Relaxed surfaces of Sc4SnSe3 (I4/mmm)

Miller indices refer to the conventional cell with roughly a = 5.6 Å, c = 11.1 Å. A slab's termination, or an adsorbate's site, needn't be the most stable one. Unless it was free, the lattice is the bulk crystal's, which may come from another functional.

A (001) slab (12 Sc, 9 Se and 3 Sn atoms), relaxed in r2SCAN+rVV10 with the first 8 atoms held:
24
Lattice="5.563 0 0 0 5.563 0 0 0 28.8277" pbc="T T F"
Se 0 0 13.007
Sc 2.781 0 13.007
Sc 0 2.781 13.007
Sn 2.781 2.781 13.007
Sc 0 0 15.75
Se 2.781 0 15.785
Se 0 2.781 15.785
Sc 2.781 2.781 15.821
Sn 0 0 7.103
Se 2.781 2.781 7.476
Sc 2.781 0 7.635
Sc 0 2.781 7.635
Sc 0 0 10.16
Sc 2.781 2.781 10.178
Se 2.781 0 10.279
Se 0 2.781 10.279
Sn 0 0 18.528
Se 2.781 2.781 18.511
Sc 2.781 0 18.638
Sc 0 2.781 18.638
Sc 2.781 2.781 21.103
Sc 0 0 21.247
Se 2.781 0 21.514
Se 0 2.781 21.514

A (301) slab (48 Sc, 36 Se and 12 Sn atoms), relaxed in r2SCAN+rVV10:
96
Lattice="5.563 0 0 0 33.8029 0 0 0 25.8743" pbc="T T F"
Se 2.781 0.657 7.349
Sc 0 0.854 7.656
Se 2.781 20.296 7.796
Se 0 3.39 7.885
Sn 2.781 6.111 7.891
Sn 0 23.143 7.89
Sc 2.781 3.265 8.13
Sc 0 20.407 8.061
Sc 0 6.043 8.537
Sc 2.781 22.951 8.498
Se 0 8.787 8.815
Se 2.781 25.726 8.828
Sc 2.781 8.681 9.076
Sc 0 25.688 9.123
Se 2.781 11.433 9.218
Se 0 28.385 9.243
Sc 0 11.385 9.529
Sc 2.781 28.328 9.575
Se 0 14.074 9.744
Sn 2.781 16.854 9.729
Se 2.781 31.019 9.801
Sc 2.781 14.054 10.025
Sc 2.781 33.783 10.095
Sc 0 30.902 10.16
Sn 0 33.734 10.23
Sc 0 16.745 10.353
Sc 2.781 19.607 10.439
Sc 0 2.791 10.621
Se 0 19.635 10.563
Se 2.781 2.759 10.69
Sc 2.781 5.549 10.883
Sc 0 22.475 10.862
Se 0 5.497 11.112
Se 2.781 22.395 11.068
Sc 0 8.186 11.55
Sc 2.781 25.111 11.549
Se 2.781 8.219 11.642
Se 0 25.13 11.658
Sc 2.781 10.975 12.07
Sc 0 27.863 12.101
Sn 0 10.932 12.206
Sn 2.781 27.855 12.247
Sc 0 13.744 12.516
Se 2.781 13.693 12.599
Sc 2.781 30.655 12.61
Se 0 30.603 12.741
Sc 2.781 16.447 12.772
Se 2.781 33.359 12.886
Se 0 16.43 12.988
Se 2.781 19.186 13.133
Sc 0 33.342 13.103
Se 0 2.293 13.276
Sc 0 19.134 13.264
Sc 2.781 2.241 13.358
Sn 0 21.934 13.627
Sn 2.781 5.054 13.668
Sc 0 5.011 13.804
Sc 2.781 21.925 13.773
Se 0 7.767 14.232
Se 2.781 24.659 14.216
Sc 2.781 7.799 14.325
Sc 0 24.678 14.325
Se 2.781 10.489 14.762
Se 0 27.394 14.806
Sc 0 10.437 14.991
Sc 2.781 27.314 15.012
Se 0 13.227 15.185
Sc 2.781 13.195 15.253
Se 2.781 30.154 15.312
Sc 0 30.182 15.435
Sc 2.781 33.044 15.521
Sn 2.781 16.055 15.644
Sc 2.781 18.887 15.715
Sc 0 1.932 15.849
Sc 0 16.006 15.779
Se 2.781 1.912 16.131
Se 0 18.77 16.073
Sn 0 32.935 16.145
Sc 2.781 4.601 16.346
Sc 0 21.46 16.299
Se 2.781 21.404 16.632
Se 0 4.553 16.656
Sc 0 7.305 16.798
Sc 2.781 24.1 16.751
Se 0 24.063 17.046
Se 2.781 7.199 17.059
Sc 2.781 9.943 17.337
Sc 0 26.838 17.377
Sc 0 12.721 17.745
Sc 2.781 29.382 17.814
Sn 0 9.875 17.983
Se 2.781 12.596 17.989
Sn 2.781 26.646 17.985
Se 0 29.493 18.078
Sc 2.781 15.132 18.218
Se 0 15.329 18.526

A (301) slab (24 Sc, 18 Se and 6 Sn atoms), relaxed in r2SCAN+rVV10 with the first 20 atoms held:
48
Lattice="5.563 0 0 -2.7815 16.9014 0 0 0 25.4228" pbc="T T F"
Se 2.781 2.741 10.651
Sc 0 2.775 10.657
Se 0 5.481 11.108
Sc 2.781 5.481 11.108
Sc 0 8.187 11.56
Se 2.781 8.222 11.565
Sn 0 10.962 12.023
Sc 2.781 10.962 12.023
Sc 0 13.738 12.486
Se 2.781 13.703 12.48
Se 0 16.444 12.937
Sc 2.781 16.444 12.937
Sc 2.781 2.248 13.389
Se 0 2.283 13.394
Sc 0 5.023 13.852
Sn 2.781 5.023 13.852
Se 0 7.764 14.309
Sc 2.781 7.799 14.315
Sc 0 10.505 14.766
Se 2.781 10.505 14.766
Se 2.781 0.675 7.298
Sc 0 0.877 7.576
Se 0 3.397 7.905
Sn 2.781 6.081 7.988
Sc 2.781 3.261 8.109
Sc 0 6.041 8.547
Se 0 8.766 8.794
Sc 2.781 8.701 9.023
Se 2.781 11.438 9.1
Sc 0 11.417 9.369
Se 0 14.118 9.641
Sc 2.781 14.011 9.929
Sn 2.781 16.845 10.132
Sc 0 16.862 10.087
Se 0 13.267 15.156
Sc 2.781 13.276 15.239
Sc 0 16.104 15.525
Sc 0 1.897 15.944
Sn 2.781 15.995 16.049
Se 2.781 1.876 16.177
Sc 2.781 4.58 16.506
Se 0 4.518 16.764
Sc 0 7.24 16.835
Se 2.781 7.232 17.085
Sc 2.781 10.023 17.335
Sc 0 12.589 17.673
Sn 0 9.86 17.851
Se 2.781 12.681 17.935

A (105) slab (40 Sc, 30 Se and 10 Sn atoms), relaxed in r2SCAN+rVV10:
80
Lattice="5.563 0 0 0 29.9531 0 0 0 25.2206" pbc="T T F"
Se 2.781 2.519 7.357
Sc 0 2.461 7.644
Se 0 8.532 7.815
Se 2.781 23.426 7.902
Sc 2.781 8.438 8.108
Sn 0 29.736 8.092
Sn 2.781 15.163 8.18
Sc 0 23.309 8.197
Sc 2.781 0.036 8.647
Sc 0 14.857 8.815
Se 2.781 6.033 8.911
Se 0 20.902 9.033
Sc 0 6.231 9.209
Sc 2.781 21.172 9.391
Se 2.781 27.376 9.532
Se 0 12.387 9.55
Sc 2.781 12.702 9.71
Sc 0 27.507 9.756
Sc 2.781 3.515 9.877
Se 0 3.596 9.987
Se 2.781 18.603 10.1
Sc 0 18.528 10.24
Sc 0 9.788 10.374
Sn 2.781 9.936 10.384
Sc 2.781 24.769 10.422
Sn 0 24.795 10.476
Sc 0 1.006 10.928
Sc 2.781 16.043 10.967
Se 2.781 1.013 11.084
Se 0 15.991 11.205
Sc 2.781 7.288 11.467
Se 0 7.269 11.616
Sc 0 22.194 11.627
Se 2.781 22.258 11.748
Sc 0 13.4 12.133
Sc 2.781 28.393 12.075
Se 2.781 13.507 12.23
Se 0 28.451 12.204
Sc 0 4.614 12.517
Sn 2.781 4.645 12.465
Sc 2.781 19.652 12.704
Sn 0 19.622 12.755
Se 0 10.759 12.99
Se 2.781 25.768 13.016
Sc 2.781 10.866 13.088
Sc 0 25.826 13.146
Se 0 2.008 13.472
Sc 2.781 2.073 13.594
Se 2.781 16.997 13.604
Sc 0 16.979 13.753
Se 2.781 8.275 14.015
Se 0 23.253 14.136
Sc 0 8.223 14.253
Sc 2.781 23.26 14.293
Sn 2.781 29.425 14.744
Sn 0 14.33 14.836
Sc 2.781 14.479 14.846
Sc 0 29.45 14.799
Sc 2.781 5.738 14.981
Se 0 5.664 15.121
Se 2.781 20.67 15.234
Sc 0 20.751 15.343
Sc 0 11.564 15.51
Sc 2.781 26.712 15.464
Se 2.781 11.879 15.67
Se 0 26.844 15.689
Sc 0 3.094 15.83
Sc 2.781 18.035 16.012
Se 2.781 3.364 16.188
Se 0 18.233 16.309
Sc 2.781 9.409 16.406
Sc 0 24.23 16.573
Sc 2.781 0.958 17.024
Sn 0 9.103 17.041
Sc 0 15.829 17.113
Sn 2.781 24.484 17.129
Se 0 0.84 17.319
Se 2.781 15.735 17.406
Sc 2.781 21.805 17.577
Se 0 21.747 17.864

A (105) slab (20 Sc, 15 Se and 5 Sn atoms), relaxed in r2SCAN+rVV10 with the first 16 atoms held:
40
Lattice="5.563 0 0 -2.7815 14.9766 0 0 0 24.7373" pbc="T T F"
Sc 0 9.811 10.546
Sn 2.781 9.811 10.546
Sc 0 1.044 11.095
Se 2.781 1.031 11.062
Se 0 7.228 11.578
Sc 2.781 7.228 11.578
Sc 0 13.412 12.062
Se 2.781 13.425 12.094
Sc 0 4.645 12.61
Sn 2.781 4.645 12.61
Se 0 10.842 13.126
Sc 2.781 10.855 13.159
Se 0 2.062 13.642
Sc 2.781 2.062 13.642
Sc 0 8.246 14.126
Se 2.781 8.259 14.158
Se 2.781 2.567 7.444
Sc 0 2.529 7.727
Se 0 8.566 7.908
Sc 2.781 8.453 8.186
Sn 2.781 14.82 8.156
Sc 2.781 0.047 8.647
Se 2.781 6.044 8.97
Sc 0 6.201 9.2
Se 0 12.391 9.519
Sc 2.781 12.487 9.68
Sc 2.781 3.569 9.975
Se 0 3.602 10.093
Sc 2.781 14.496 14.747
Sn 0 14.389 14.756
Sc 2.781 5.736 15.112
Se 0 5.713 15.21
Sc 0 11.65 15.606
Se 2.781 11.945 15.712
Sc 0 3.135 15.975
Se 2.781 3.351 16.293
Sc 2.781 9.475 16.484
Sc 2.781 0.909 17.04
Sn 0 9.14 17.029
Se 0 0.799 17.334
